Relaxed crystal structures

Ca2Pd3Ge (R-3m), relaxed in r2SCAN:
{"group": "R-3m", "cell": {"a": 5.606, "c": 12.356}, "sites": [["Ca", "6c", 0, 0, 0.3717], ["Pd", "9d", 0.5, 0, 0.5], ["Ge", "3a", 0, 0, 0]]}

Ca2Pd3Be (R-3m), relaxed in r2SCAN:
{"group": "R-3m", "cell": {"a": 5.563, "c": 11.751}, "sites": [["Ca", "6c", 0, 0, 0.3715], ["Pd", "9d", 0.5, 0, 0.5], ["Be", "3a", 0, 0, 0]]}

Ca2Pd3Ga (R-3m), relaxed in r2SCAN:
{"group": "R-3m", "cell": {"a": 5.629, "c": 12.292}, "sites": [["Ca", "6c", 0, 0, 0.3719], ["Pd", "9d", 0.5, 0, 0.5], ["Ga", "3a", 0, 0, 0]]}

Ca2PdBe3 (P63/mmc), relaxed in r2SCAN:
{"group": "P6_3/mmc", "cell": {"a": 5.278, "c": 8.378}, "sites": [["Ca", "4f", "1/3", "2/3", 0.0513], ["Pd", "2a", 0, 0, 0], ["Be", "6h", 0.8598, 0.7196, 0.25]]}

Ca2PdBe3 (R-3m), relaxed in r2SCAN:
{"group": "R-3m", "cell": {"a": 5.126, "c": 12.945}, "sites": [["Ca", "6c", 0, 0, 0.3751], ["Be", "9d", 0.5, 0, 0.5], ["Pd", "3a", 0, 0, 0]]}

Ca2Pd3B (R-3m), relaxed in r2SCAN:
{"group": "R-3m", "cell": {"a": 5.479, "c": 11.475}, "sites": [["Ca", "6c", 0, 0, 0.3715], ["Pd", "9d", 0.5, 0, 0.5], ["B", "3a", 0, 0, 0]]}

Ca4Pd3 (P6/mmm), relaxed in r2SCAN:
{"group": "P6/mmm", "cell": {"a": 5.694, "c": 5.913}, "sites": [["Ca", "2e", 0, 0, 0.2276], ["Ca", "2d", "1/3", "2/3", 0.5], ["Pd", "3f", 0.5, 0, 0]]}

Ca2Pd2Cd (Immm), relaxed in r2SCAN:
{"group": "Immm", "cell": {"a": 4.452, "b": 5.899, "c": 8.622}, "sites": [["Ca", "4j", 0.5, 0, 0.2985], ["Pd", "4h", 0, 0.2298, 0.5], ["Cd", "2a", 0, 0, 0]]}

Ca2Pd3Be (P63/mmc), relaxed in r2SCAN:
{"group": "P6_3/mmc", "cell": {"a": 5.588, "c": 7.841}, "sites": [["Ca", "4f", "1/3", "2/3", 0.0586], ["Be", "2a", 0, 0, 0], ["Pd", "6h", 0.8375, 0.675, 0.25]]}

CaPd2 (P63/mmc), relaxed in r2SCAN:
{"group": "P6_3/mmc", "cell": {"a": 5.414, "c": 8.899}, "sites": [["Ca", "4f", "1/3", "2/3", 0.0649], ["Pd", "2a", 0, 0, 0], ["Pd", "6h", 0.8315, 0.663, 0.25]]}

Ca2Pd3Be (R-3m), relaxed in r2SCAN:
{"group": "R-3m", "cell": {"a": 5.574, "c": 35.363}, "sites": [["Ca", "6c", 0, 0, 0.0427], ["Ca", "6c", 0, 0, 0.1799], ["Ca", "6c", 0, 0, 0.265], ["Be", "6c", 0, 0, 0.3875], ["Be", "3b", 0, 0, 0.5], ["Pd", "9e", 0.5, 0, 0], ["Pd", "18h", 0.4957, 0.5043, 0.2223]]}

CaPdGa (Pnma), relaxed in r2SCAN:
{"group": "Pnma", "cell": {"a": 7.11, "b": 4.469, "c": 7.582}, "sites": [["Ca", "4c", 0.0145, 0.25, 0.6886], ["Ga", "4c", 0.1667, 0.25, 0.0762], ["Pd", "4c", 0.2997, 0.25, 0.396]]}
